Relaxed structures from a DFT study of the aqueous equilibrium [Ce(H2PO4)(H2O)8]³⁺ ⇌ [Ce(H2PO4)(OH)(H2O)6]²⁺ + H2O + H⁺; ligand, in any protonation state: phosphate

They can include metastable forms and fragments. Learned potentials proposed many of the starting structures.

A dissolved species with 12 outer waters (1 Ce, 40 H, 23 O and 1 P atoms, charge +3, singlet), relaxed in B3LYP-D4 in a continuum of water:
65
pbc="F F F"
Ce -0.056 0.017 1.889
O 4.602 -0.318 2.115
P 3.512 0.612 1.522
O 2.18 0.507 2.226
O 4.147 2.024 1.64
O 3.329 0.251 0.003
O 0.807 0.017 -0.5
O -0.104 -0.257 3.939
O 0.974 -2.19 1.858
O -2.7 0.117 -1.157
O -2.265 0.908 2.428
O 0.077 2.382 1.494
O -1.661 -1.424 0.739
H 4.322 -1.305 2.154
H 3.516 2.77 1.32
H 2.351 0.219 -0.283
H 0.366 0.713 -1.055
H 0.737 -0.81 -1.06
H -0.861 -0.678 4.383
H 1.933 -2.363 2.01
H 0.666 -2.811 1.153
H -3.259 -0.361 -1.81
H -3.267 0.762 -0.677
H -2.793 1.358 1.716
H -2.819 0.145 2.731
H 0.947 2.827 1.341
H -0.564 2.84 0.888
H -2.088 -0.909 -0.008
H -1.274 -2.25 0.352
O -1.276 -1.415 -4.015
H -2.209 -1.437 -3.704
H -1.143 -0.511 -4.341
O 3.687 -2.708 2.02
H 4.087 -3.458 2.487
H 3.765 -2.884 1.043
O -3.916 -1.424 -3.077
H -4.277 -2.275 -2.778
H -4.583 -1.064 -3.683
O 0.612 -2.036 -2.203
H -0.092 -1.81 -2.872
H 1.422 -2.199 -2.711
O 1.856 3.264 -1.767
H 2.502 2.663 -2.17
H 1.013 2.776 -1.796
O 2.387 3.684 0.816
H 2.459 4.631 1.012
H 2.247 3.596 -0.17
O -3.417 -1.504 2.931
H -2.928 -1.722 2.109
H -4.352 -1.645 2.719
O -3.66 2.101 0.449
H -4.513 2.523 0.63
H -3.04 2.815 0.161
O -1.536 3.589 -0.307
H -1.423 4.534 -0.489
H -1.222 3.104 -1.105
O -0.685 1.661 -2.049
H -1.466 1.082 -1.825
H -0.588 1.612 -3.012
O -0.215 -3.526 -0.149
H 0.117 -3.163 -1.009
H -0.454 -4.454 -0.292
O 3.677 -2.627 -0.656
H 2.793 -2.91 -0.939
H 3.618 -1.653 -0.61

A dissolved species with 12 outer waters (1 Ce, 40 H, 23 O and 1 P atoms, charge +3, singlet), relaxed in B3LYP-D4 in a continuum of water:
65
pbc="F F F"
Ce 0.122 0.393 0.5
O 4.452 -0.029 2.209
P 3.697 0.698 1.068
O 2.218 0.827 1.35
O 4.427 2.066 0.96
O 3.915 -0.066 -0.283
O 1.612 -0.875 -1.166
O -0.94 0.278 2.244
O 0.854 -1.821 1.602
O -1.947 1.453 -0.541
O 0.016 2.761 1.391
O 0.956 1.98 -1.273
O -1.309 -1.389 -0.474
H 3.905 -0.786 2.672
H 4.012 2.682 0.252
H 3.055 -0.399 -0.709
H 1.362 -0.627 -2.092
H 1.617 -1.864 -1.075
H -1.237 -0.593 2.615
H 1.149 -2.49 0.936
H 0.056 -2.2 2.039
H -2.077 1.057 -1.437
H -1.795 2.415 -0.69
H -0.335 3.401 0.73
H -0.574 2.82 2.159
H 1.824 2.435 -1.137
H 0.982 1.533 -2.152
H -2.16 -1.521 0.041
H -1.011 -2.304 -0.683
O -1.585 -2.31 2.793
H -1.863 -2.68 3.643
H -2.385 -2.278 2.212
O -5.307 -3.421 -0.324
H -5.282 -4.336 -0.002
H -5.136 -3.496 -1.277
O -3.499 -1.793 0.956
H -4.163 -2.366 0.503
H -3.885 -0.884 1.021
O 0.703 0.293 -3.401
H 1.001 0.274 -4.322
H -0.274 0.146 -3.404
O 2.088 5.618 0.366
H 1.75 6.285 -0.254
H 2.711 6.102 0.93
O 1.599 -3.434 -0.456
H 0.768 -3.88 -0.747
H 2.322 -4.073 -0.533
O -4.167 0.848 1.039
H -3.425 1.139 0.461
H -4.973 1.12 0.574
O -1.927 -0.081 -2.807
H -1.801 -0.759 -2.102
H -2.679 -0.373 -3.344
O 3.203 3.473 -0.798
H 3.721 3.739 -1.574
H 2.824 4.309 -0.41
O 3.01 -1.798 3.309
H 2.204 -1.84 2.734
H 3.395 -2.688 3.287
O -0.925 -4.07 -1.109
H -1.188 -4.313 -2.011
H -1.445 -4.646 -0.526
O -0.929 3.968 -0.857
H -0.189 3.552 -1.345
H -1.118 4.818 -1.282

A dissolved species (1 Ce, 15 H, 11 O and 1 P atoms, charge +2, singlet), relaxed in B3LYP-D4 in a continuum of water:
28
pbc="F F F"
Ce -0.584 0.431 -0.432
O 0.823 1.117 1.214
P 1.554 0.463 2.38
O 0.73 -0.394 3.277
O 2.726 -0.363 1.662
O 2.254 1.671 3.14
O -1.83 2.063 -0.263
O -2.843 -0.521 -0.98
O -0.316 -2.065 -0.21
O 1.78 -0.303 -1.088
O -1.564 -0.31 1.74
O -0.715 -0.229 -2.835
O 0.598 2.195 -1.754
H 0.021 -2.53 -0.993
H 2.296 -0.499 -0.281
H 0.065 2.792 -2.304
H -3.568 -0.205 -0.416
H -2.118 -1.106 1.698
H -2.391 2.44 -0.963
H -1.11 -1.094 -3.034
H 2.638 1.443 4.005
H -1.098 -2.563 0.079
H -0.866 -0.483 2.42
H 1.832 -1.1 -1.638
H 3.154 -1.047 2.207
H 1.328 1.884 -2.314
H -2.92 -1.489 -0.993
H 0.124 -0.2 -3.324

A dissolved species (1 Ce, 17 H, 12 O and 1 P atoms, charge +2, singlet), relaxed in B3LYP-D4 in a continuum of water:
31
pbc="F F F"
Ce -0.248 0.133 -0.828
O -0.99 -0.586 1.238
P -0.334 -1.143 2.491
O 0.871 -1.996 2.27
O -1.5 -1.894 3.265
O 0.014 0.17 3.341
O -0.89 0.141 -2.803
O 1.78 -0.469 -2.283
O -2.425 -1.191 -0.999
O 0.836 2.26 -1.663
O 0.359 -2.32 -0.643
O 2.059 -0.158 0.412
O 0.076 1.995 0.993
O -2.127 1.78 -0.629
H -1.218 -2.418 4.036
H 0.652 0.044 4.066
H -0.418 0.577 -3.533
H 2.581 -0.345 -1.745
H 1.914 0.042 -3.097
H -2.511 -1.72 -1.809
H -2.526 -1.814 -0.261
H 1.059 2.251 -2.609
H 0.306 3.063 -1.528
H 1.138 -2.54 -1.181
H 0.605 -2.533 0.28
H 1.938 -0.828 1.119
H 2.329 0.653 0.871
H 0.862 2.554 0.888
H 0.143 1.609 1.886
H -2.485 2.143 -1.455
H -1.852 2.539 -0.088

A dissolved species (1 Ce, 13 H, 10 O and 1 P atoms, charge +2, singlet), relaxed in B3LYP-D4 in a continuum of water:
25
pbc="F F F"
Ce 0.383 -0.012 -0.361
O -1.6 0.69 0.882
P -1.106 2.091 1.211
O 0.202 2.239 0.444
O -0.948 2.346 2.758
O -2.151 3.225 0.901
O 1.95 0.677 -1.493
O -1.069 0.985 -2.114
O -0.687 -1.966 0.827
O 2.147 -1.798 -0.066
O 1.181 0.117 2.035
O 0.007 -1.737 -2.15
H 1.86 -2.597 0.405
H -0.818 -2.769 0.296
H 1.359 -0.745 2.447
H 2.565 0.197 -2.074
H -0.877 -1.743 -2.553
H -2.02 0.791 -2.06
H -0.314 1.741 3.187
H -2.426 3.291 -0.032
H 2.557 -2.11 -0.889
H 0.192 -2.656 -1.897
H -1.562 -1.732 1.18
H -0.815 0.837 -3.04
H 1.99 0.64 2.158

A dissolved species (1 Ce, 17 H, 12 O and 1 P atoms, charge +2, singlet), relaxed in B3LYP-D4 in a continuum of water:
31
pbc="F F F"
Ce -0.506 -0.527 -0.442
O 1.159 1.071 -0.236
P 1.506 2.253 0.657
O 1.365 2.007 2.122
O 0.544 3.412 0.12
O 2.941 2.818 0.267
O -1.866 -1.286 -1.823
O -2.864 -0.552 0.587
O -0.867 -2.779 0.63
O 0.111 0.517 -2.666
O -0.619 0.144 2.01
O -1.674 1.69 -0.546
O 1.516 -1.517 1.016
O 0.893 -2.172 -1.77
H -1.75 -2.951 0.992
H 2.259 -1.8 0.459
H -0.497 -0.616 2.601
H -1.587 -1.685 -2.665
H -3.436 -1.27 0.273
H -1.116 2.467 -0.344
H 0.079 -0.052 -3.451
H 1.013 -3.024 -1.318
H 0.511 4.219 0.663
H 3.687 2.364 0.697
H -2.894 -0.588 1.557
H -0.239 -2.897 1.363
H 0.998 0.911 -2.651
H 1.878 -0.815 1.58
H -2.437 1.732 0.053
H 0.103 0.786 2.236
H 1.79 -1.858 -1.972

A dissolved species (1 Ce, 17 H, 12 O and 1 P atoms, charge +2, singlet), relaxed in B3LYP-D4 in a continuum of water:
31
pbc="F F F"
Ce 0.323 0.363 0.129
O -2.434 -1.191 -1.899
P -2.941 -0.722 -0.55
O -4.266 -0.044 -0.492
O -2.88 -1.964 0.501
O -1.797 0.169 0.097
O -0.537 0.956 -2.169
O 2.133 1.915 1.028
O -0.25 2.776 -0.078
O -0.144 1.112 2.446
O 2.245 -1.054 0.897
O -0.388 -1.543 1.657
O 0.144 -1.659 -1.279
O 2.157 0.628 -1.597
H -3.396 -2.748 0.246
H 0.108 0.934 -2.894
H -1.256 0.336 -2.419
H 2.429 2.59 0.394
H 2.942 1.5 1.369
H -0.425 3.23 0.763
H -1.036 2.922 -0.631
H 0.576 1.607 2.871
H -0.339 0.354 3.024
H 3.111 -0.739 0.587
H 2.202 -1.989 0.636
H -1.247 -1.914 1.36
H 0.195 -2.3 1.825
H 0.275 -2.478 -0.774
H -0.79 -1.692 -1.629
H 3.045 0.789 -1.237
H 2.245 -0.142 -2.183

A dissolved species (1 Ce, 13 H, 10 O and 1 P atoms, charge +2, singlet), relaxed in B3LYP-D4 in a continuum of water:
25
pbc="F F F"
Ce -0.005 0.069 0.197
O 0.178 -2.159 0.256
P -1.077 -2.564 -0.598
O -1.601 -1.123 -0.898
O -0.555 -3.205 -1.965
O -2.024 -3.517 0.018
O 0.916 -0.252 2.476
O 2.453 -0.105 -0.082
O 0.615 0.307 -2.177
O -1.809 -0.017 1.858
O -1.696 1.716 -0.61
O 0.828 2.326 0.749
H -2.708 0.192 1.556
H 2.97 -0.047 0.738
H -0.132 0.381 -2.794
H 0.263 3.103 0.6
H -1.347 2.448 -1.146
H 1.585 0.394 2.759
H -2.405 1.313 -1.139
H 0.079 -2.653 -2.456
H 1.294 -1.129 2.657
H 1.719 2.571 0.448
H 2.892 0.485 -0.718
H -1.678 0.46 2.695
H 1.244 1.005 -2.425

A dissolved species (1 Ce, 15 H, 11 O and 1 P atoms, charge +2, singlet), relaxed in B3LYP-D4 in a continuum of water:
28
pbc="F F F"
Ce -0.023 0.148 0.01
O -1.678 -0.803 -1.271
P -2.726 -1.076 -0.149
O -1.967 -0.386 1.035
O -4.12 -0.641 -0.391
O -2.727 -2.649 0.137
O 0.11 -2.402 0.239
O -1.147 1.905 -1.358
O 0.43 -0.386 2.406
O 1.581 1.986 -0.707
O 2.374 -0.536 0.307
O -0.397 2.177 1.392
O 0.845 -0.511 -2.22
H -0.496 3.024 0.926
H -0.29 -0.178 3.024
H 0.2 -0.489 -2.945
H -0.537 2.539 -1.771
H 2.357 1.712 -1.223
H 2.97 0.151 0.648
H 0.531 -2.832 -0.524
H -1.811 -2.975 0.269
H -1.69 1.536 -2.073
H 0.602 -2.705 1.021
H 2.533 -1.323 0.854
H 1.24 -0.022 2.798
H 1.662 -0.115 -2.565
H 1.928 2.518 0.029
H 0.246 2.335 2.104

A dissolved species (1 Ce, 13 H, 10 O and 1 P atoms, charge +2, singlet), relaxed in B3LYP-D4 in a continuum of water:
25
pbc="F F F"
Ce -0.29 -0.504 -0.74
O -0.18 1.724 -0.603
P 0.362 2.85 0.289
O -0.052 4.234 -0.016
O 1.95 2.62 0.157
O -0.006 2.497 1.795
O -2.421 0.15 0.298
O 0.669 -2.681 -0.113
O 0.198 -0.273 1.777
O -1.927 -2.26 -1.355
O -0.297 -0.329 -2.783
O 2.141 -0.084 -0.599
H 1.076 -0.604 2.035
H -0.308 -1.09 -3.391
H -2.383 0.91 0.902
H 0.726 -3.352 -0.814
H 2.347 0.825 -0.292
H -2.651 -1.988 -1.944
H 2.507 3.243 0.655
H 2.684 -0.689 -0.067
H -2.951 -0.531 0.744
H 0.077 1.53 1.987
H -0.441 -0.742 2.34
H -2.344 -2.748 -0.625
H 1.515 -2.71 0.363

A dissolved species (1 Ce, 15 H, 11 O and 1 P atoms, charge +2, singlet), relaxed in B3LYP-D4 in a continuum of water:
28
pbc="F F F"
Ce 0.643 0.49 -0.332
O 0.585 -1.75 -0.124
P -0.37 -2.89 0.247
O 0.062 -4.276 -0.028
O -1.766 -2.61 -0.46
O -0.613 -2.607 1.816
O 2.242 0.914 -1.554
O 1.026 2.605 0.949
O 2.6 0.063 1.158
O -1.963 0.127 -0.349
O -0.399 2.394 -1.584
O -0.098 -0.453 -2.555
O -0.193 0.138 2.036
H -2.007 -1.648 -0.447
H -1.221 -3.221 2.263
H 2.652 0.305 -2.193
H 0.322 3.273 0.903
H 1.233 2.497 1.892
H 3.358 0.662 1.062
H 2.397 0.036 2.108
H -2.41 0.539 -1.107
H -2.416 0.461 0.443
H 0.193 3.138 -1.784
H -1.195 2.787 -1.188
H -0.808 -1.112 -2.477
H -0.433 0.222 -3.168
H -0.933 0.706 2.304
H -0.489 -0.789 2.17

A dissolved species (1 Ce, 15 H, 11 O and 1 P atoms, charge +2, singlet), relaxed in B3LYP-D4 in a continuum of water:
28
pbc="F F F"
Ce 0.088 -0.381 -0.134
O -0.256 1.516 -0.973
P -0.27 3.086 -0.661
O 1.029 3.412 0.025
O -1.403 3.196 0.504
O -0.693 3.845 -1.87
O 2.245 -1.38 -0.769
O 1.907 1.032 0.643
O -0.986 0.729 1.802
O -2.369 -0.596 -0.359
O -0.17 -0.938 -2.516
O -0.345 -2.846 -0.359
O 0.925 -1.425 1.964
H -2.311 3.243 0.159
H 2.265 -2.337 -0.939
H 3.021 -1.179 -0.22
H 1.689 2.007 0.504
H 2.176 0.917 1.569
H -0.414 0.835 2.58
H -1.26 1.639 1.542
H -2.829 -0.999 0.397
H -2.668 -1.083 -1.145
H 0.063 -0.231 -3.141
H 0.25 -1.748 -2.849
H -0.199 -3.35 0.459
H -1.248 -3.063 -0.646
H 0.247 -1.714 2.598
H 1.514 -2.188 1.837

A dissolved species (1 Ce, 13 H, 10 O and 1 P atoms, charge +2, singlet), relaxed in B3LYP-D4 in a continuum of water:
25
pbc="F F F"
Ce 0.035 0.225 -0.095
O -1.275 0.214 1.743
P -0.21 -0.228 2.802
O 1.045 -0.196 1.861
O -0.498 -1.757 3.161
O -0.133 0.549 4.056
O 0.218 0.017 -2.555
O -0.635 -2.17 0.231
O -2.246 0.141 -1.076
O 1.998 -1.226 -0.587
O 1.93 1.753 -0.443
O -0.708 2.557 0.124
H -0.58 -2.311 2.357
H 1.09 0.189 -2.95
H -0.426 0.51 -3.092
H -0.065 -2.815 -0.221
H -1.548 -2.383 -0.027
H -2.423 -0.596 -1.686
H -2.956 0.113 -0.413
H 2.503 -1.047 -1.397
H 2.649 -1.286 0.132
H 1.777 2.596 -0.901
H 2.727 1.366 -0.843
H -1.603 2.67 0.488
H -0.665 3.116 -0.67
